Relaxed crystal structures

Cu4Te5Se (Pmmn), relaxed in r2SCAN:
{"group": "Pmmn", "origin": 2, "cell": {"a": 8.085, "b": 8.811, "c": 6.737}, "sites": [["Cu", "4e", 0.25, 0.5099, 0.0059], ["Cu", "4f", 0.5147, 0.25, 0.5803], ["Te", "2a", 0.25, 0.25, 0.7879], ["Te", "8g", 0.0015, 0.593, 0.7554], ["Se", "2b", 0.25, 0.75, 0.2091]]}

LiCu2Se2 (P-3m1), relaxed in r2SCAN:
{"group": "P-3m1", "cell": {"a": 3.897, "c": 6.637}, "sites": [["Li", "1a", 0, 0, 0], ["Cu", "2d", "1/3", "2/3", 0.3837], ["Se", "2d", "1/3", "2/3", 0.7542]]}

LiCu2Se2 (P-4m2), relaxed in r2SCAN:
{"group": "P-4m2", "cell": {"a": 3.874, "c": 6.393}, "sites": [["Cu", "1a", 0, 0, 0], ["Cu", "1b", 0.5, 0.5, 0], ["Li", "1d", 0, 0, 0.5], ["Se", "2g", 0, 0.5, 0.2331]]}
